Relaxed point defects in MgAsRb (P4/nmm)

Each is one defect in a periodic cell, named by the atoms that it adds and removes. Nearby atoms may have rearranged, and its site needn't be the most stable one. Unless it was free, the lattice is the bulk crystal's, which may come from another functional.

As in place of one Mg atom (As37Mg35Rb36, charge +2, atomic moments summing to 0.5 μB), relaxed in r2SCAN:
108
Lattice="0 13.8206 -8.1094 13.8206 0 -8.1094 -13.8206 0 -8.1094" pbc="T T T"
Rb -1.174 12.639 -21.417
Rb 3.455 12.646 -21.391
Rb -3.449 10.352 -19.129
Rb 1.151 10.352 -19.115
As -1.15 8.059 -17.658
As -5.77 12.666 -17.684
As -1.16 12.669 -17.663
As 3.455 12.659 -17.655
As 8.07 12.669 -17.663
As 3.455 8.008 -17.649
As -10.365 12.759 -17.601
Mg -3.456 3.466 -16.222
Mg 1.086 3.52 -16.219
Mg -5.755 5.762 -16.219
Mg -1.171 5.778 -16.219
Mg -8.051 8.061 -16.216
Mg -3.455 8.062 -16.219
Mg 1.14 8.062 -16.216
Mg 5.77 8.062 -16.216
Mg -5.739 10.346 -16.219
Mg -1.155 10.363 -16.219
Mg 3.455 10.356 -16.21
Mg 8.065 10.363 -16.219
Mg -7.997 12.602 -16.219
Mg -3.455 12.657 -16.222
Mg 1.146 12.663 -16.219
Mg 5.764 12.663 -16.219
Mg 10.365 12.657 -16.222
Mg 3.455 5.811 -16.113
Mg -10.366 10.314 -16.113
As -3.401 1.151 -14.789
As 1.242 1.151 -14.837
As 1.148 5.746 -14.754
As 5.763 5.746 -14.754
As -8.062 5.766 -14.775
As -3.452 5.756 -14.78
As -12.673 10.376 -14.755
As -8.058 10.375 -14.755
As -3.459 10.367 -14.779
As 1.151 10.357 -14.776
As 5.759 10.357 -14.775
As 10.369 10.367 -14.779
Rb -5.745 3.455 -13.322
Rb -1.173 3.483 -13.308
Rb 3.455 3.475 -13.281
Rb 8.084 3.484 -13.308
Rb -10.366 8.031 -13.275
Rb -5.745 8.056 -13.308
Rb -1.166 8.068 -13.309
Rb 3.455 8.092 -13.276
Rb 8.076 8.068 -13.308
Rb 12.654 8.055 -13.308
Rb -5.738 12.64 -13.308
Rb -1.166 12.668 -13.323
Rb 3.455 12.678 -13.335
Rb 8.076 12.668 -13.323
Rb -3.425 1.152 -11.053
Rb -8.041 1.152 -11.047
Rb 1.162 1.152 -10.993
Rb 5.748 1.153 -10.993
Rb -12.697 5.781 -11.02
Rb -8.033 5.782 -11.021
Rb -3.449 5.773 -11.02
Rb 1.15 5.773 -11.006
Rb 5.759 5.773 -11.006
Rb 10.36 5.773 -11.02
Rb 1.122 10.344 -11.021
Rb 5.787 10.344 -11.021
Rb -8.061 10.352 -11.006
Rb -3.462 10.351 -11.021
As -5.77 3.46 -9.574
As -1.16 3.457 -9.553
As 8.07 3.457 -9.553
As 12.681 3.46 -9.574
As -1.14 12.665 -9.574
As -10.366 3.367 -9.492
As 3.455 3.467 -9.545
As -5.761 8.059 -9.549
As -1.15 8.066 -9.549
As 3.455 8.117 -9.54
As 8.06 8.066 -9.549
Mg -5.707 1.152 -8.216
Mg 12.617 1.152 -8.216
As -10.366 1.152 -8.11
Mg -1.162 1.152 -8.119
Mg 3.455 1.152 -8.109
Mg 8.072 1.152 -8.119
Mg -7.997 3.52 -8.11
Mg -3.455 3.467 -8.113
Mg 1.146 3.46 -8.109
Mg 5.764 3.46 -8.109
Mg -5.739 5.779 -8.109
Mg -1.155 5.762 -8.109
Mg 3.455 5.769 -8.1
Mg -3.455 8.061 -8.11
Mg 1.14 8.061 -8.107
Mg -1.172 10.346 -8.11
Mg 1.087 12.603 -8.11
As -8.153 1.15 -6.728
As -3.51 1.151 -6.679
As 1.14 1.151 -6.674
As 5.769 1.151 -6.674
As -3.459 5.756 -6.67
As 1.151 5.766 -6.666
Rb 3.455 3.444 -5.226
Rb -1.166 3.456 -5.213
Rb -3.485 1.152 -2.944
Rb 1.131 1.152 -2.938

One As vacancy (As35Mg36Rb36, charge +2, atomic moments summing to 0.2 μB), relaxed in r2SCAN:
107
Lattice="0 13.8206 -8.1094 13.8206 0 -8.1094 -13.8206 0 -8.1094" pbc="T T T"
Rb -1.221 12.599 -21.397
Rb 3.529 12.595 -21.398
Rb -3.466 10.354 -19.115
Rb 1.153 10.364 -19.117
As -1.149 8.047 -17.663
As 3.454 8.047 -17.662
As -5.774 12.672 -17.663
As -1.154 12.667 -17.667
As 3.459 12.666 -17.665
As 8.078 12.671 -17.662
Mg 1.151 3.636 -16.362
Mg -3.488 3.48 -16.2
Mg -1.177 5.791 -16.2
Mg 3.48 5.791 -16.198
Mg -3.462 8.066 -16.223
Mg 1.152 8.063 -16.235
Mg 5.766 8.066 -16.219
Mg -10.34 10.333 -16.2
Mg -5.753 10.358 -16.223
Mg -1.157 10.361 -16.22
Mg 3.461 10.36 -16.219
Mg 8.058 10.359 -16.219
Mg -8.029 12.643 -16.2
Mg 10.333 12.644 -16.198
Mg -3.46 12.662 -16.221
Mg 1.152 12.661 -16.218
Mg 5.765 12.663 -16.219
As -3.417 1.152 -14.757
As 1.151 5.72 -14.758
As -8.059 5.761 -14.78
As -3.457 5.76 -14.77
As 5.759 5.758 -14.767
As 1.151 10.348 -14.786
As -12.668 10.403 -14.757
As -8.06 10.363 -14.77
As -3.458 10.362 -14.78
As 5.761 10.362 -14.778
As 10.365 10.364 -14.767
Rb -5.762 3.475 -13.31
Rb -1.226 3.529 -13.288
Rb 3.526 3.525 -13.288
Rb 8.066 3.472 -13.31
Rb -10.345 8.058 -13.311
Rb -5.758 8.061 -13.314
Rb -1.172 8.065 -13.31
Rb 3.473 8.065 -13.31
Rb 8.062 8.061 -13.311
Rb 12.652 8.058 -13.31
Rb -5.755 12.648 -13.311
Rb -1.157 12.663 -13.322
Rb 3.461 12.663 -13.322
Rb 8.059 12.651 -13.31
Rb -7.987 1.154 -11.084
Rb -12.667 5.834 -11.084
Rb 1.15 10.291 -11.085
Rb -3.457 1.153 -11.008
Rb 5.761 1.151 -11.008
Rb -8.048 5.773 -11.019
Rb -3.468 5.773 -11.002
Rb 1.151 5.762 -11.008
Rb 5.77 5.77 -11.006
Rb 10.353 5.772 -11.022
Rb -8.049 10.353 -11.002
Rb -3.468 10.353 -11.019
Rb 5.772 10.353 -11.022
Rb 1.152 1.152 -10.928
As -5.774 3.454 -9.553
As -1.155 3.459 -9.555
As 3.458 3.458 -9.557
As 8.078 3.454 -9.554
As -5.758 8.063 -9.553
As -1.15 8.078 -9.553
As 3.453 8.078 -9.554
As 8.063 8.063 -9.558
As -10.384 3.437 -9.536
As 12.688 3.437 -9.537
As -1.133 12.688 -9.536
As 3.437 12.688 -9.537
Mg -10.183 1.151 -8.253
Mg 12.488 1.152 -8.253
Mg 1.153 12.487 -8.253
Mg -5.757 1.152 -8.125
Mg -1.159 1.152 -8.109
Mg 3.463 1.152 -8.109
Mg 8.061 1.152 -8.125
Mg -8.029 3.479 -8.089
Mg -3.461 3.461 -8.11
Mg 1.152 3.462 -8.108
Mg 5.764 3.461 -8.111
Mg -5.754 5.766 -8.11
Mg -1.158 5.765 -8.11
Mg 3.461 5.764 -8.111
Mg 8.057 5.766 -8.113
Mg -3.462 8.057 -8.11
Mg 1.152 8.06 -8.125
Mg 5.766 8.057 -8.113
Mg -1.176 10.333 -8.089
As -3.472 1.15 -6.676
As 1.152 1.151 -6.675
As 5.776 1.152 -6.676
As -3.458 5.761 -6.669
As 1.153 5.775 -6.676
As -8.1 1.15 -6.648
Rb -1.156 3.46 -5.212
Rb 3.461 3.461 -5.212
Rb -3.53 1.15 -2.975
Rb 1.152 1.152 -2.981

One Rb vacancy (As36Mg36Rb35, charge -1), relaxed in r2SCAN:
107
Lattice="0 13.8206 -8.1094 13.8206 0 -8.1094 -13.8206 0 -8.1094" pbc="T T T"
Rb -1.025 12.796 -21.328
Rb 3.328 12.796 -21.327
Rb -3.447 10.374 -19.121
Rb 1.151 10.402 -19.109
As -1.154 8.056 -17.65
As 3.457 8.056 -17.65
As -5.765 12.667 -17.65
As 8.068 12.667 -17.65
As -1.185 12.636 -17.649
As 3.488 12.636 -17.65
Mg 1.152 3.454 -16.261
Mg 1.152 12.708 -16.298
Mg -3.441 3.454 -16.203
Mg -1.151 5.745 -16.203
Mg 3.454 5.744 -16.203
Mg -5.754 5.755 -16.197
Mg -8.066 8.067 -16.197
Mg -3.451 8.057 -16.197
Mg 1.152 8.058 -16.208
Mg 5.755 8.057 -16.197
Mg -10.366 10.381 -16.203
Mg -5.763 10.37 -16.197
Mg -1.156 10.368 -16.206
Mg 3.46 10.369 -16.206
Mg 8.067 10.369 -16.197
Mg -8.076 12.67 -16.203
Mg -3.452 12.664 -16.206
Mg 5.755 12.664 -16.206
Mg 10.38 12.67 -16.203
As 1.151 1.151 -14.89
As -3.435 1.151 -14.77
As -3.445 5.748 -14.751
As 1.152 5.738 -14.771
As 5.748 5.748 -14.751
As -12.669 10.385 -14.77
As -8.072 10.375 -14.751
As 1.152 10.368 -14.781
As 10.375 10.375 -14.751
As -8.051 5.769 -14.745
As -3.466 10.354 -14.745
As 5.77 10.353 -14.746
Rb -5.746 3.446 -13.305
Rb 8.049 3.447 -13.305
Rb -1.143 8.048 -13.305
Rb 3.447 8.049 -13.305
Rb -10.374 8.075 -13.305
Rb -5.758 8.062 -13.292
Rb 8.062 8.062 -13.293
Rb 12.677 8.075 -13.305
Rb -5.771 12.677 -13.305
Rb -1.138 12.682 -13.346
Rb 3.442 12.682 -13.348
Rb 8.074 12.677 -13.305
Rb -1.024 3.328 -13.219
Rb 3.327 3.327 -13.218
Rb -8.054 1.152 -11.019
Rb -3.418 1.153 -11
Rb 5.722 1.153 -11
Rb 1.152 5.722 -10.999
Rb -12.669 5.767 -11.019
Rb -8.06 5.761 -11.009
Rb -3.447 5.751 -11.012
Rb 5.751 5.751 -11.011
Rb 10.363 5.761 -11.009
Rb -8.07 10.374 -11.012
Rb -3.457 10.365 -11.01
Rb 1.152 10.359 -11.019
Rb 5.761 10.364 -11.009
As -10.353 3.469 -9.585
As 12.656 3.469 -9.585
As -1.164 12.657 -9.585
As 3.468 12.657 -9.585
As -5.765 3.458 -9.541
As -1.185 3.489 -9.541
As 3.488 3.489 -9.54
As 8.069 3.458 -9.541
As -5.759 8.063 -9.531
As -1.154 8.07 -9.541
As 3.458 8.07 -9.54
As 8.062 8.063 -9.53
Mg -10.366 1.152 -8.151
Mg -1.112 1.153 -8.189
Mg 3.415 1.152 -8.189
Mg 12.669 1.152 -8.151
Mg 1.151 3.416 -8.189
Mg 1.152 12.669 -8.151
Mg -5.762 1.152 -8.098
Mg 8.065 1.152 -8.098
Mg -8.076 3.454 -8.094
Mg -3.452 3.46 -8.097
Mg 5.755 3.46 -8.097
Mg -5.763 5.755 -8.088
Mg -1.157 5.756 -8.097
Mg 3.46 5.757 -8.097
Mg -3.452 8.067 -8.088
Mg 1.152 8.066 -8.098
Mg -1.151 10.381 -8.094
As -8.082 1.151 -6.661
As -3.452 1.151 -6.672
As 1.152 1.151 -6.679
As 5.755 1.151 -6.672
As 1.151 5.755 -6.672
As -3.467 5.769 -6.636
Rb -1.138 3.441 -5.238
Rb 3.441 3.441 -5.237
Rb -3.463 1.153 -2.91
Rb 1.152 1.152 -2.911

One Mg vacancy (As36Mg35Rb36, charge -2), relaxed in r2SCAN:
107
Lattice="0 13.8206 -8.1094 13.8206 0 -8.1094 -13.8206 0 -8.1094" pbc="T T T"
Rb 3.455 12.841 -21.598
Rb -1.171 12.657 -21.426
Rb 1.174 10.396 -19.152
Rb -3.459 10.371 -19.122
As -1.155 8.069 -17.666
As 3.456 8.129 -17.68
As -5.75 12.675 -17.654
As -1.141 12.67 -17.661
As 3.455 12.685 -17.671
As 8.052 12.67 -17.661
Mg 3.455 5.787 -16.278
Mg -1.18 1.151 -16.16
Mg 1.245 3.362 -16.219
Mg -1.129 5.736 -16.219
Mg -3.455 8.061 -16.219
Mg 1.158 8.068 -16.226
Mg 5.753 8.068 -16.226
Mg -5.781 10.387 -16.219
Mg -1.148 10.368 -16.219
Mg 3.455 10.382 -16.231
Mg 8.059 10.368 -16.219
Mg -3.449 12.674 -16.213
Mg 1.158 12.674 -16.219
Mg 5.753 12.674 -16.219
Mg 10.36 12.674 -16.213
Mg -12.575 12.76 -16.219
Mg -8.154 12.76 -16.219
As -3.521 1.151 -14.758
As -8.063 5.747 -14.777
As -3.462 5.761 -14.771
As 1.159 5.766 -14.784
As 5.752 5.766 -14.784
As -12.662 10.356 -14.784
As -8.069 10.356 -14.784
As -3.448 10.361 -14.771
As 1.153 10.375 -14.777
As 5.758 10.375 -14.777
As 10.358 10.361 -14.772
As 0.975 1.151 -14.695
Rb 3.455 3.28 -13.488
Rb -5.789 3.432 -13.286
Rb -1.171 3.465 -13.316
Rb 8.082 3.465 -13.316
Rb -10.365 8.066 -13.311
Rb -5.765 8.065 -13.316
Rb -1.145 8.057 -13.316
Rb 3.455 8.055 -13.312
Rb 8.056 8.057 -13.316
Rb 12.675 8.065 -13.316
Rb -5.739 12.658 -13.316
Rb -1.12 12.69 -13.285
Rb 3.455 12.662 -13.29
Rb 8.031 12.689 -13.286
Rb -3.461 1.151 -11.017
Rb 1.146 1.151 -11.039
Rb 5.765 1.152 -11.039
Rb 1.174 5.727 -11.043
Rb 5.737 5.727 -11.043
Rb -12.68 5.779 -11.013
Rb -8.05 5.778 -11.013
Rb -3.458 5.752 -11.013
Rb 10.37 5.752 -11.013
Rb 1.141 10.345 -11.012
Rb 5.77 10.345 -11.012
Rb -8.083 10.396 -11.043
Rb -3.451 10.372 -11.013
Rb -8.236 1.151 -10.84
As 3.456 3.439 -9.561
As -1.141 3.454 -9.552
As 8.052 3.454 -9.552
As -10.365 3.632 -9.634
As 3.456 7.995 -9.57
As -5.755 8.069 -9.557
As -1.154 8.055 -9.557
As 8.066 8.055 -9.557
As 3.456 12.492 -9.633
As -5.75 3.448 -9.545
As 12.661 3.448 -9.544
As -1.159 12.676 -9.544
Mg 3.455 10.337 -8.168
Mg -5.73 1.151 -8.051
Mg -1.135 1.151 -8.097
Mg 3.455 1.151 -8.11
Mg 8.046 1.151 -8.097
Mg -8.155 3.362 -8.11
Mg -3.449 3.449 -8.103
Mg 1.158 3.448 -8.109
Mg 5.753 3.448 -8.109
Mg 10.36 3.449 -8.103
Mg -5.781 5.736 -8.11
Mg 3.455 5.741 -8.122
Mg -1.148 5.755 -8.109
Mg 8.059 5.755 -8.109
Mg -3.455 8.061 -8.11
Mg 1.158 8.055 -8.116
Mg 5.753 8.055 -8.116
Mg -1.129 10.387 -8.109
As 1.168 1.151 -6.658
As 5.742 1.151 -6.658
As 1.153 5.747 -6.668
As -3.448 5.761 -6.662
As -7.886 1.151 -6.586
As -3.388 1.151 -6.649
Rb -1.121 3.432 -5.176
Rb 3.455 3.46 -5.181
Rb -3.448 1.152 -2.907
Rb 1.326 1.151 -2.73
